Relaxed structures: Pnma NaMgF3(010) on R-3c LaAlO3(01-12)

1 cell of NaMgF3(010) on 1 of LaAlO3(01-12), with [001] along [01-1-1]; the film is strained by +1.3% and −1.7% in the plane and +0.3% along its normal. The learned potential PET-MAD placed the film on the substrate, for up to three pairs of terminations. DFT then relaxed up to 6 Å on each side of the interface, with the rest of the substrate held and the rest of the film rigid, and the same atoms of each slab alone.

The interface (10 Al, 30 F, 10 La, 10 Mg, 10 Na and 30 O atoms), relaxed in r2SCAN+rVV10:
100
Lattice="5.3394 0 0 0 5.3496 0 0 0 51.2" pbc="T T F"
O 5.307 0.325 6.545
La 5.307 2.429 6.818
O 1.272 3.896 8.338
O 3.967 3.921 8.329
Al 5.299 5.266 8.338
O 1.316 1.389 8.579
O 3.975 1.41 8.582
Al 2.634 2.71 8.662
La 2.624 0.03 10.278
O 5.309 5.194 10.309
La 5.296 2.684 10.403
O 2.642 2.849 10.431
O 3.899 1.262 12.151
O 1.229 1.413 12.151
Al 5.309 0 12.257
Al 2.639 2.675 12.257
O 4.049 3.937 12.363
O 1.38 4.087 12.363
La 2.644 0 14.147
O 5.314 0.15 14.147
O 2.644 2.524 14.147
La 5.314 2.675 14.147
O 1.239 3.937 15.93
O 3.909 4.087 15.93
Al 5.319 0 16.036
Al 2.649 2.675 16.036
O 1.39 1.262 16.142
O 4.06 1.413 16.142
La 2.654 0 17.926
La 5.324 2.675 17.926
O 2.654 2.825 17.926
O 5.324 5.199 17.926
O 3.919 1.262 19.709
O 1.249 1.413 19.709
Al 5.327 0.005 19.829
Al 2.658 2.675 19.794
O 4.062 3.95 19.924
O 1.393 4.094 19.94
O 2.666 2.507 21.64
La 5.336 2.677 21.672
O 5.314 0.159 21.766
La 2.675 5.338 21.798
Al 2.646 2.663 23.408
O 1.321 3.963 23.463
O 3.98 3.959 23.524
Al 0.012 0.039 23.722
O 3.994 1.436 23.733
O 1.31 1.451 23.741
La 5.262 2.783 25.259
O 0.067 5.091 25.508
F 4.029 1.538 27.231
F 3.454 4.029 27.193
Mg 5.048 5.215 27.393
Mg 2.478 2.498 27.759
F 0.832 3.553 27.79
F 1.302 1 27.944
Na 5.16 2.25 29.439
Na 2.344 4.975 29.426
F 4.591 5.329 29.417
F 2.945 2.712 29.57
F 1.332 0.934 30.994
F 0.799 3.602 30.986
Mg 2.394 2.535 31.425
Mg 5.064 5.198 31.358
F 3.997 1.441 31.764
F 3.47 4.129 31.792
Na 2.451 0.119 33.295
F 1.876 2.364 33.295
Na 4.993 2.794 33.294
F 0.228 5.041 33.294
F 3.984 1.438 34.809
F 3.458 4.114 34.808
Mg 2.386 2.518 35.188
Mg 5.057 5.194 35.188
F 1.316 0.924 35.566
F 0.788 3.599 35.564
Na 5.117 2.246 37.08
F 2.897 2.675 37.081
Na 2.324 4.92 37.081
F 4.546 5.349 37.08
F 1.315 0.926 38.594
F 0.786 3.599 38.597
Mg 2.385 2.52 38.974
Mg 5.056 5.196 38.974
F 3.984 1.44 39.353
F 3.457 4.115 39.355
Na 2.447 0.112 40.868
F 1.889 2.362 40.879
Na 4.993 2.788 40.866
F 0.212 5.041 40.879
F 4.005 1.462 42.426
F 3.436 4.138 42.426
Mg 2.372 2.515 42.794
Mg 5.071 5.192 42.794
F 1.347 0.893 43.139
F 0.756 3.57 43.137
Na 4.951 2.239 44.53
Na 2.489 4.913 44.529
F 4.655 0.007 44.699
F 2.786 2.682 44.699

The strained slab of Pnma NaMgF3(010) alone (30 F, 10 Mg and 10 Na atoms), relaxed in r2SCAN+rVV10:
50
Lattice="5.3394 0 0 0 5.3496 0 0 0 30.72" pbc="T T F"
F 3.923 1.397 6.606
F 3.485 4.072 6.606
Mg 2.444 2.523 7.041
Mg 4.964 5.198 7.041
F 1.198 1.033 7.275
F 0.87 3.708 7.275
Na 5.131 2.311 8.817
Na 2.276 4.987 8.816
F 4.523 0.013 8.922
F 2.885 2.688 8.922
F 1.298 0.946 10.406
F 0.77 3.621 10.408
Mg 2.369 2.544 10.82
Mg 5.038 5.219 10.82
F 3.962 1.456 11.209
F 3.446 4.131 11.21
Na 2.434 0.132 12.72
F 1.858 2.376 12.72
Na 4.976 2.807 12.72
F 0.21 5.054 12.72
F 3.967 1.451 14.235
F 3.44 4.127 14.233
Mg 2.369 2.531 14.614
Mg 5.039 5.207 14.613
F 1.298 0.937 14.992
F 0.77 3.611 14.989
F 4.528 0.012 16.506
Na 5.099 2.259 16.506
F 2.879 2.687 16.506
Na 2.306 4.933 16.506
F 1.297 0.938 18.02
F 0.769 3.612 18.023
Mg 2.368 2.533 18.4
Mg 5.038 5.209 18.4
F 3.966 1.452 18.779
F 3.439 4.127 18.78
Na 2.43 0.125 20.294
F 1.871 2.375 20.305
Na 4.976 2.801 20.291
F 0.194 5.054 20.305
F 3.987 1.475 21.852
F 3.418 4.151 21.852
Mg 2.355 2.528 22.22
Mg 5.053 5.204 22.219
F 1.329 0.906 22.565
F 0.738 3.583 22.563
Na 4.934 2.252 23.956
Na 2.471 4.926 23.954
F 4.637 0.019 24.124
F 2.768 2.695 24.125

The interface (10 Al, 30 F, 10 La, 10 Mg, 10 Na and 30 O atoms), relaxed in r2SCAN+rVV10:
100
Lattice="5.3394 0 0 0 5.3496 0 0 0 51.84" pbc="T T F"
O 5.307 0.325 6.622
La 5.307 2.429 6.894
O 1.272 3.896 8.414
O 3.967 3.921 8.405
Al 5.299 5.266 8.414
O 1.316 1.389 8.655
O 3.975 1.41 8.658
Al 2.634 2.71 8.739
La 2.624 0.03 10.354
O 5.309 5.194 10.386
La 5.296 2.684 10.479
O 2.642 2.849 10.507
O 3.899 1.262 12.227
O 1.229 1.413 12.227
Al 5.309 0 12.333
Al 2.639 2.675 12.333
O 4.049 3.937 12.44
O 1.38 4.087 12.44
La 2.644 0 14.223
O 5.314 0.15 14.223
O 2.644 2.524 14.223
La 5.314 2.675 14.223
O 1.239 3.937 16.006
O 3.909 4.087 16.006
Al 5.319 0 16.112
Al 2.649 2.675 16.112
O 1.39 1.262 16.219
O 4.06 1.413 16.219
La 2.654 0 18.002
La 5.324 2.675 18.002
O 2.654 2.825 18.002
O 5.324 5.199 18.002
O 3.919 1.262 19.785
O 1.249 1.413 19.785
Al 5.328 0.006 19.908
Al 2.66 2.673 19.87
O 4.064 3.949 20.004
O 1.395 4.092 20.017
O 2.662 2.498 21.716
La 0.005 2.675 21.746
O 5.331 0.165 21.844
La 2.671 5.334 21.875
Al 2.678 2.656 23.483
O 1.336 3.95 23.57
O 3.985 3.972 23.552
Al 5.326 0.044 23.819
O 1.341 1.428 23.824
O 4.023 1.452 23.827
La 0.039 2.817 25.316
O 5.321 5.034 25.611
F 0.68 2.217 27.715
F 2.527 4.682 27.816
Na 0.373 5.262 27.762
Na 2.851 2.522 28.047
F 4.045 1.213 29.31
F 4.625 3.908 29.344
Mg 0.29 2.291 29.683
Mg 2.99 4.945 29.656
F 1.383 0.698 29.992
F 1.922 3.327 30.085
Na 0.362 4.701 31.547
Na 2.914 2.002 31.615
F 5.136 2.423 31.586
F 3.465 5.114 31.578
F 1.369 0.677 33.106
F 1.896 3.353 33.107
Mg 0.298 2.273 33.486
Mg 2.968 4.947 33.486
F 4.038 1.192 33.862
F 4.566 3.867 33.865
F 0.808 2.116 35.379
Na 3.028 2.545 35.378
F 2.457 4.792 35.379
Na 0.235 5.22 35.379
F 4.037 1.192 36.896
F 4.566 3.865 36.892
Mg 0.297 2.271 37.273
Mg 2.967 4.945 37.272
F 1.369 0.676 37.653
F 1.895 3.351 37.652
Na 2.905 1.997 39.166
F 5.127 2.428 39.167
Na 0.363 4.672 39.167
F 3.479 5.099 39.166
F 1.374 0.673 40.681
F 1.892 3.349 40.68
Mg 0.298 2.261 41.064
Mg 2.969 4.934 41.064
F 4.04 1.182 41.471
F 4.565 3.856 41.475
F 0.809 2.121 42.963
F 2.457 4.796 42.963
Na 3.061 2.495 43.057
Na 0.206 5.169 43.058
F 4.141 1.097 44.627
F 4.463 3.772 44.622
Mg 0.373 2.283 44.84
Mg 2.894 4.958 44.842
F 1.425 0.746 45.288
F 1.838 3.424 45.294

The strained slab of Pnma NaMgF3(010) alone (30 F, 10 Mg and 10 Na atoms), relaxed in r2SCAN+rVV10:
50
Lattice="5.3394 0 0 0 5.3496 0 0 0 30.72" pbc="T T F"
F 0.712 2.115 6.593
F 2.581 4.787 6.593
Na 2.876 2.559 6.75
Na 0.417 5.236 6.752
F 4.01 1.25 8.167
F 4.625 3.926 8.169
Mg 0.299 2.291 8.494
Mg 2.995 4.965 8.494
F 1.362 0.67 8.861
F 1.933 3.344 8.862
Na 2.924 2.022 10.419
F 5.158 2.441 10.413
Na 0.366 4.699 10.417
F 3.474 5.117 10.413
F 1.382 0.69 11.94
F 1.909 3.365 11.941
Mg 0.311 2.285 12.32
Mg 2.981 4.959 12.32
F 4.052 1.205 12.696
F 4.58 3.879 12.699
F 0.821 2.129 14.213
Na 3.041 2.557 14.212
F 2.47 4.804 14.212
Na 0.248 5.233 14.213
F 4.05 1.204 15.73
F 4.579 3.878 15.726
Mg 0.31 2.284 16.106
Mg 2.98 4.957 16.106
F 1.382 0.689 16.487
F 1.909 3.364 16.485
Na 2.918 2.01 18
F 5.14 2.44 18
Na 0.376 4.685 18
F 3.492 5.112 18
F 1.388 0.685 19.515
F 1.905 3.361 19.514
Mg 0.312 2.273 19.898
Mg 2.982 4.947 19.898
F 4.053 1.195 20.305
F 4.578 3.868 20.309
F 0.822 2.133 21.797
F 2.47 4.808 21.797
Na 3.074 2.507 21.891
Na 0.22 5.182 21.892
F 4.154 1.11 23.461
F 4.476 3.784 23.456
Mg 0.386 2.296 23.673
Mg 2.907 4.97 23.675
F 1.438 0.758 24.121
F 1.852 3.436 24.128
